Crystal record: La2ZnO4 (C2/m)

The starting structure is a guess, made by putting other elements into another crystal's structure, and relaxing or resizing it with learned potentials.

Our DFT code relaxed the cell in HSE06, with our DFT code's soft PAW datasets, plane waves to 420 eV, Gaussian smearing of 0.02 eV. A copy was also relaxed with the machine-learned potential SevenNet-0, r2SCAN+D4 (our DFT code) and PBEsol (our DFT code).

Computing times, on virtual CPUs of a shared AMD EPYC server
Method | k-points | One run
HSE06 (our DFT code) | 7×7×7 | 60 s on 12 CPUs
HSE06 (VASP) | 3×3×3 | not given
PBEsol (our DFT code) | 7×7×7 | 83 s on 2 CPUs
r2SCAN (our DFT code) | 7×7×7 | 1.8 min on 2 CPUs
MS0 (VASP) | 7×7×7 | not given
r2SCAN+D4 (our DFT code) | 7×7×7 | 56 s on 2 CPUs
r2SCAN0+SOC (our DFT code) | 3×3×3 | 1.8 min on 8 CPUs
SevenNet-0 | n/a | under 1 s on 1 CPU
One run is the wall time to compute the 14-atom cell from scratch, at fixed geometry with those k-points, plus any analysis of its bands, orbitals and charges, which differs between methods. Semilocal runs correct the energies, forces and stresses of HSE06 (VASP) and r2SCAN0+SOC (our DFT code) for a coarse k-mesh, and a single run's time leaves them out.

The crystal is monoclinic (C2/m). Its primitive cell in fractional coordinates:
a, b, c = 3.805, 7.229, 9.3 Å; α, β, γ = 73.85°, 101.8°, 105.26°
O 0.9236 0.5033 0.3439
O 0.0764 0.4967 0.6561
O 0.7429 0.848 0.6379
O 0.2571 0.152 0.3621
O 0.7091 0.3409 0.0772
O 0.2909 0.659 0.9228
O 0.5551 0.83 0.2802
O 0.4449 0.17 0.7198
Zn 0.6609 0.1035 0.2183
Zn 0.3391 0.8965 0.7817
La 0.8852 0.2204 0.55
La 0.1148 0.7796 0.45
La 0.6523 0.4908 0.8139
La 0.3477 0.5092 0.1861

La has 7 O at 2.35 to 2.68 Å; Zn has 4 O at 1.84 to 2.38 Å.

At 0 K, PBEsol finds it unstable, with imaginary vibration at the zone centre (down to 43i cm⁻¹).

Property | Method and value
Formation energy (eV/atom) | HSE06 gives −2.917, SevenNet-0 gives −2.872, r2SCAN+D4 gives −3.093, PBEsol gives −2.860
Long-wavelength refractive index | r2SCAN+D4 gives 1.98, PBEsol gives 2.06